Relaxed structures: amorphous Al51Si28Zr14Hf7 oxynitride with 35% N

A learned potential made each cell by melting and quenching, and DFT then relaxed it at 0 K.

A cell of the glass, with its volume free (Al21Hf3N21O40Si11Zr6), relaxed in r2SCAN+rVV10:
102
Lattice="10.5623 0 0 0 10.5623 0 0 0 10.5623" pbc="T T T"
Si 3.731 8.369 0.028
O 5.533 2.192 0.109
N 0.914 5.515 0.104
Si 10.032 6.396 0.201
O 7.136 7.851 0.25
Al 4.429 0.793 0.447
O 1.425 0.265 0.658
O 4.131 6.995 0.76
O 6.81 10.547 0.848
N 6.875 5.073 0.947
O 4.039 9.689 0.925
Al 1.52 4.049 1.075
O 7.969 2.442 1.316
O 3.228 3.797 1.579
Hf 4.671 5.333 1.608
Al 7.382 6.907 1.704
O 0.165 9.124 1.663
N 9.323 6.548 1.838
Si 7.184 3.734 2.032
Si 0.74 0.056 2.124
O 4.094 1.186 2.123
O 7.91 8.705 2.414
Si 6.952 10.046 2.419
O 0.775 4.416 2.677
Al 9.632 8.237 2.673
Al 4.093 2.778 2.786
Al 3.772 10.025 2.816
N 0.08 1.336 2.92
N 5.724 3.668 2.926
O 6.088 6.711 2.884
O 3.346 8.301 3.022
Al 9.746 5.105 3.108
O 1.994 10.345 3.096
Al 8.973 1.961 3.183
O 5.582 9.776 3.199
O 7.817 0.543 3.302
N 8.346 3.83 3.324
O 3.578 5.65 3.389
O 2.824 2.884 3.993
Si 3.408 7.145 4.071
N 9.948 8.787 4.369
Zr 1.754 1.239 4.549
O 3.758 0.264 4.552
Al 6.788 3.986 4.595
Hf 1.771 4.626 4.573
Al 6.164 7.154 4.61
N 10.14 5.677 4.808
O 1.968 6.75 4.787
O 9.14 1.513 5.094
O 7.004 8.642 5.106
Hf 8.517 10.036 5.112
O 6.997 5.717 5.187
O 0.557 3.089 5.305
N 4.489 7.599 5.367
Zr 5.171 9.866 5.493
O 5.596 3.008 5.582
Zr 0.221 7.476 5.637
Al 8.635 5.538 5.928
O 3.214 4.411 6.016
Si 9.683 2.738 6.07
O 1.239 0.284 6.242
N 8.269 3.742 6.216
N 6.736 0.418 6.393
Si 4.149 3.169 6.451
O 3.275 1.804 6.62
O 9.149 6.918 6.929
Al 3.41 7.832 6.936
O 3.771 9.596 7.062
N 9.208 9.832 7.123
O 1.605 7.822 7.197
Zr 6.907 2.506 7.387
Al 2.662 0.372 7.54
Al 10.542 0.476 7.537
N 9.984 2.229 7.653
Si 7.574 10.304 7.752
N 4.982 3.456 7.937
O 0.726 5.029 7.896
O 3.584 6.433 8.048
Al 9.097 8.169 8.171
Al 4.802 5.251 8.523
N 7.393 8.819 8.556
N 1.22 0.104 8.792
N 7.342 0.973 8.84
N 6.458 5.924 8.794
Zr 1.623 6.511 8.936
Zr 10.308 3.757 9.033
O 7.584 3.429 9.334
Al 6.239 7.649 9.281
O 4.723 8.484 9.319
N 3.358 1.398 9.604
Al 4.328 2.947 9.6
N 10.263 7.652 9.57
Si 7.357 4.992 9.853
O 8.987 5.348 9.914
Si 1.696 1.285 9.951
O 4.211 4.65 10.093
O 2.168 8.323 10.136
Al 0.514 9.351 10.217
O 9.415 10.085 10.246
N 0.981 2.786 10.326
Al 7.814 9.498 10.307
Al 7.232 1.831 10.394

A cell of the glass, with its volume free (Al21Hf3N21O38Si11Zr5), relaxed in r2SCAN+rVV10:
99
Lattice="10.4955 0 0 0 10.4955 0 0 0 10.4955" pbc="T T T"
O 7.726 5.23 0.075
Al 7.408 1.305 0.191
Al 3.548 3.371 0.211
O 6.513 2.931 0.295
Al 0.238 3.55 0.305
N 6.071 0.1 0.573
O 1.758 9.182 0.607
O 1.9 3.341 0.7
N 8.685 0.054 0.906
Al 9.094 5.902 1.073
Al 6.724 7.055 1.082
O 8.705 7.672 1.095
O 5.227 6.006 1.313
Zr 4.603 1.206 1.557
N 10.363 2.438 1.877
N 4.32 3.267 1.894
Zr 6.302 4.311 1.946
N 2.681 0.814 1.989
Si 1.975 9.798 2.109
Al 1.733 2.339 2.167
O 5.845 8.289 2.156
Al 9.71 0.707 2.304
Zr 7.268 9.706 2.317
O 7.596 6.019 2.443
O 2.368 5.952 2.65
N 7.874 3.064 2.709
N 10.039 5.143 2.652
Zr 4.028 7.244 2.74
O 0.492 10.096 2.868
Si 9.507 3.501 3.016
O 6.033 0.998 3.119
N 2.684 8.768 3.246
Si 0.951 5.917 3.467
Al 8.787 6.764 3.637
Si 7.355 1.797 3.711
O 2.154 3.135 3.676
Al 3.88 3.674 3.67
O 0.123 7.357 3.679
N 8.463 0.498 3.754
O 8.085 8.396 3.773
O 5.605 4.138 3.913
O 4.602 6.808 4.497
N 9.897 3.054 4.584
Hf 1.124 8.949 4.67
Al 1.063 3.569 5.023
Al 8.357 9.599 5.047
N 1.341 5.365 5.064
O 8.662 5.973 5.165
O 7.103 2.392 5.27
O 4 3.329 5.451
Al 5.782 3.569 5.745
Al 8.743 2.739 5.919
O 9.784 9.076 5.875
N 1.475 0.062 6.021
O 6.949 9.814 5.999
Al 4.929 6.463 6.14
O 4.263 9.648 6.085
O 6.338 5.266 6.216
O 1.513 7.766 6.326
Si 8.001 5.547 6.522
Si 1.771 6.141 6.528
Si 0.73 1.318 6.848
O 9.511 1.429 6.813
N 1.2 2.958 6.787
Si 5.663 9.443 6.855
N 3.437 5.794 7.017
Al 2.989 10.284 7.056
N 8.558 4.058 7.229
O 5.662 7.775 7.178
Zr 3.283 3.467 7.335
O 3.381 1.413 7.616
N 5.526 3.061 7.697
O 8.06 6.596 7.732
Al 10.391 4.014 7.825
Hf 0.197 9.142 7.758
N 0.83 5.564 7.884
O 0.632 0.69 8.392
O 2.353 9.282 8.429
N 5.56 10.233 8.373
Al 4.937 1.464 8.502
Al 6.639 7.077 8.554
Al 9.395 1.199 8.668
O 9.011 9.937 8.705
O 5.589 5.722 8.948
Al 3.79 5.921 8.887
Hf 6.988 3.871 8.986
O 7.84 1.893 9.083
O 3.387 4.255 9.246
O 10.169 2.947 9.258
N 10.356 7.859 9.304
Si 0.788 6.451 9.369
N 2.447 6.873 9.738
Si 2.644 8.55 9.883
Si 5.688 9.447 9.887
N 6.871 8.194 9.953
O 4.178 1.826 10.09
Al 8.872 8.801 10.139
O 4.213 8.797 10.288
O 0.022 5.367 10.477

A cell of the glass, with its volume free (Al20Hf3N22O39Si12Zr6), relaxed in r2SCAN+rVV10:
102
Lattice="10.5665 0 0 0 10.5665 0 0 0 10.5665" pbc="T T T"
N 10.115 4.288 0.016
O 1.701 2.44 0.107
O 9.451 7.098 0.133
O 7.694 5.137 0.25
O 1.368 8.728 0.241
Al 2.77 9.849 0.189
Zr 8.726 2.679 0.311
O 9.423 9.565 0.5
Al 7.46 10.015 0.541
N 5.237 4.344 0.872
O 2.899 6.92 0.966
O 4.258 9.223 0.994
Al 5.441 7.853 1.185
Al 4.884 2.599 1.279
O 2.668 0.41 1.561
N 7.975 0.884 1.588
O 0.016 1.362 1.56
Si 9.544 0.163 1.716
N 7.003 8.707 1.7
Zr 3.651 5.174 1.782
Al 1.754 7.875 1.884
Al 1.739 1.881 2.003
Zr 8.889 7.794 2.066
O 8.477 3.412 2.193
N 3.282 3.033 2.34
O 0.4 6.934 2.5
O 4.944 6.879 2.593
Al 3.684 9.926 2.611
N 5.694 1.933 2.844
O 8.291 6.273 3.007
Al 7.492 2.243 3.052
N 9.532 9.717 3.112
N 2.41 8.818 3.298
Al 8.746 4.662 3.37
O 2.394 5.502 3.487
Si 4.384 2.688 3.707
O 1.153 1.622 3.753
O 10.42 4.685 3.813
Si 0.826 5.94 3.783
O 4.958 9.581 3.827
Zr 7.324 10.037 3.966
Al 5.206 7.66 4.152
O 7.534 3.876 4.392
N 4.842 4.263 4.356
N 8.363 1.371 4.469
Hf 10.235 0.46 4.623
O 6.912 8.073 4.577
N 3.649 1.583 4.776
Al 3.41 5.277 5.007
Al 2.01 2.383 5.146
O 1.057 6.859 5.087
Hf 2.327 8.34 5.218
Al 4.561 0.156 5.294
Si 6.243 4.285 5.335
N 4.068 7.001 5.488
O 6.257 0.047 5.717
O 8.776 9.799 5.693
N 2.453 3.993 5.894
O 0.649 9.54 5.859
Al 7.854 2.034 6.149
O 0.432 2.15 6.11
Al 7.519 7.358 6.093
N 6.678 5.702 6.244
O 3.447 9.775 6.313
O 10.516 5.032 6.545
N 9.308 7.411 6.451
N 6.37 3.057 6.587
Si 9.834 8.983 6.652
Si 10.532 3.475 7.028
O 8.892 3.219 7.117
O 6.482 8.292 7.294
O 7.932 0.81 7.468
Si 2.626 4.078 7.545
Si 10.038 6.287 7.495
Al 6.613 10.078 7.461
Al 7.526 4.581 7.595
Zr 5.067 6.577 7.629
N 3.306 5.574 7.99
Al 3.764 9.859 8.034
O 5.168 0.361 8.054
O 3.546 2.819 8.215
N 1.115 3.594 8.332
N 9.849 9.523 8.281
Hf 5.629 2.574 8.5
N 8.776 5.642 8.455
N 0.596 7.047 8.594
O 3.758 8.205 8.644
Si 8.844 0.23 8.729
N 5.958 4.743 8.686
O 2.701 0.125 9.213
Zr 2.413 6.738 9.424
O 7.426 10.094 9.369
O 9.572 1.37 9.563
Al 2.96 1.848 9.589
Al 10.374 8.43 9.725
O 7.128 2.538 9.759
Si 1.056 3.845 10.03
Si 9.102 5.575 10.09
O 4.545 1.817 10.326
Si 6.114 5.222 10.321
O 5.599 6.806 10.316
O 2.241 4.872 10.495

A cell of the glass, with its volume free (Al21Hf3N21O40Si11Zr6), relaxed in r2SCAN+rVV10:
102
Lattice="10.6694 0 0 0 10.6694 0 0 0 10.6694" pbc="T T T"
N 10.353 5.355 0.02
Zr 6.535 6.366 0.023
Si 2.371 8.23 0.045
O 6.3 1.479 0.312
O 3.198 1.509 0.358
Si 3.507 5.377 0.39
Al 10.308 9.335 0.353
O 8.725 2.958 0.648
O 9.23 8.004 0.578
N 3.301 7.109 0.918
Al 6.97 2.933 0.97
O 2.262 4.608 1.01
N 1.379 9.319 0.958
O 9.68 0.159 1.134
Si 9.569 6.513 1.097
Al 5.622 0.058 1.173
O 8.098 5.74 1.184
N 4.976 5.397 1.395
N 6.025 7.956 1.353
Al 0.71 4.836 1.683
Si 4.675 7.064 1.893
Si 3.137 1.515 2.032
O 7.089 10.476 2.23
N 10.539 6.331 2.447
N 4.254 0.231 2.472
N 1.545 1.216 2.521
Al 8.771 0.183 2.625
O 6.478 3.11 2.602
Al 1.443 10.111 2.59
O 3.706 2.859 2.775
O 0.659 3.779 3.115
Zr 6.969 8.541 3.093
Hf 4.791 4.409 3.283
O 9.011 9.218 3.305
O 4.854 6.972 3.513
O 9.27 1.579 3.563
Al 0.429 2.02 3.753
O 7.676 6.895 4.192
N 0.761 9.753 4.238
Al 4.638 0.232 4.326
Zr 7.567 2.961 4.337
Hf 9.925 5.97 4.32
O 8.95 4.259 4.411
O 3.157 5.059 4.366
Al 1.7 4.059 4.568
N 5.734 9.354 4.58
N 6.197 4.604 4.744
Si 9.921 9.158 4.757
Al 4.588 7.978 4.963
O 5.567 1.502 5.169
N 2.836 8.098 5.206
O 0.93 5.512 5.33
Si 6.892 5.978 5.301
O 9.914 7.653 5.307
N 1.284 2.508 5.383
O 3.087 0.169 5.485
Al 2.502 6.338 5.596
Si 1.892 9.487 5.566
O 8.798 9.951 5.659
O 5.8 7.016 6.118
Al 2.572 1.765 6.434
O 7.469 2.857 6.375
O 8.086 5.767 6.509
Zr 6.791 9.305 6.518
Al 6.23 1.7 6.793
N 0.826 9.398 6.875
O 9.933 1.428 6.98
O 3.404 3.228 7.189
N 3.344 5.973 7.151
Al 7.757 4.202 7.43
N 7.109 0.272 7.485
O 4.964 9.234 7.497
Al 5.016 6.289 7.691
O 8.164 8.439 7.733
Zr 9.392 10.439 7.673
O 6.09 4.823 7.863
Al 8.701 6.828 7.866
Si 2.942 4.579 8.033
O 2.069 1.216 8.053
Zr 0.173 2.813 8.053
O 10.407 6.761 8.126
Al 0.815 8.316 8.297
O 5.726 2.132 8.478
N 9.101 3.737 8.532
N 1.323 4.54 8.515
Al 5.407 3.731 9.111
O 5.342 7.393 9.147
Si 4.752 9.01 9.084
Al 6.708 0.757 9.291
Si 0.627 5.862 9.297
O 8.006 6.092 9.299
O 10.659 9.639 9.312
O 8.478 0.651 9.51
N 3.953 4.752 9.519
N 1.538 7.246 9.631
N 3.211 9.339 9.688
Hf 2.016 0.474 9.846
O 0.338 1.788 9.904
O 5.747 10.002 10.014
Al 8.724 4.481 10.158
O 6.667 4.128 10.357
Al 9.468 1.505 10.647

A cell of the glass, with its volume free (Al20Hf3N20O38Si11Zr5), relaxed in r2SCAN+rVV10:
97
Lattice="10.3062 0 0 0 10.3062 0 0 0 10.3062" pbc="T T T"
O 8.485 0.245 0.136
O 8.743 3.457 0.095
Si 4.949 7.994 0.096
Zr 10.051 1.747 0.22
Al 1.071 4.791 0.296
Hf 0.375 8.191 0.361
O 4.106 9.355 0.414
N 1.495 0.082 0.695
Al 4.16 4.889 0.84
N 7.527 6.055 1.005
O 0.518 6.283 1.144
Si 7.93 4.356 1.167
O 4.152 2.956 1.27
N 1.024 3.191 1.332
N 4.734 6.795 1.375
Al 5.673 2.067 1.608
O 9.349 8.393 1.868
O 6.805 3.45 1.953
Si 6.264 6.706 2.146
Hf 8.049 9.991 2.105
O 9.246 1.58 2.218
O 1.866 8.319 2.209
O 6.21 0.494 2.272
Al 2.695 3.11 2.306
O 3.04 4.895 2.339
Si 1.989 9.96 2.324
O 8.983 4.494 2.497
Al 10.057 3.074 2.731
O 3.472 0.051 2.794
Zr 9.493 6.51 2.762
N 6.711 8.225 2.824
Hf 2.89 6.751 3.075
O 6.079 5.592 3.297
O 0.966 0.176 3.498
O 5.457 2.494 3.686
Zr 5.111 9.698 3.744
Al 6.435 3.991 3.846
N 2.788 2.427 4.002
N 0.795 6.265 4.046
O 8.695 9.932 3.964
O 4.202 7.91 4.095
O 0.452 3.435 4.268
O 8.686 7.147 4.571
Al 7.115 7.884 4.587
Si 10.111 10.185 4.595
Si 4.264 2.149 4.789
O 3.153 5.784 4.849
Al 1.621 4.768 4.851
Al 1.42 2.159 5.209
O 6.628 9.38 5.269
N 7.243 4.382 5.439
Al 10.26 7.099 5.534
O 0.237 8.922 5.529
N 4.713 0.661 5.632
O 10.09 1.192 5.575
O 7.526 1.72 5.813
O 4.464 3.386 5.803
Al 4.298 6.886 5.782
O 6.15 6.922 5.764
O 2.049 0.889 6.346
Al 6.687 0.343 6.441
Si 7.436 3.166 6.531
N 1.754 3.758 6.463
Al 7.392 5.878 6.469
N 3.559 8.49 6.626
O 9.132 6.179 6.771
Si 3.477 3.903 6.984
N 1.067 7.074 7.091
Zr 1.718 9.097 7.141
Si 4.24 10.026 7.098
Al 9.309 1.425 7.2
O 9.013 3.22 7.152
N 4.076 5.494 7.23
O 8.07 0.314 7.816
O 6.469 3.103 7.816
Al 0.337 3.685 7.756
O 5.708 10.116 7.883
Al 2.265 1.679 7.97
Si 10.084 6.493 8.114
N 3.583 2.872 8.313
O 7.047 6.109 8.263
N 3.098 0.12 8.418
N 0.44 1.887 8.474
Zr 2.652 6.46 8.493
Al 5.362 5.703 8.554
N 0.453 5.115 8.866
N 4.523 7.214 9.043
Al 5.265 2.824 9.065
N 9.36 7.572 9.214
Al 6.978 0.111 9.323
N 1.899 8.326 9.291
Al 7.675 7.076 9.691
O 5.364 4.472 9.849
Si 2.728 9.703 9.902
O 6.003 1.534 10.101
O 2.731 5.226 10.146
O 6.593 8.566 10.123
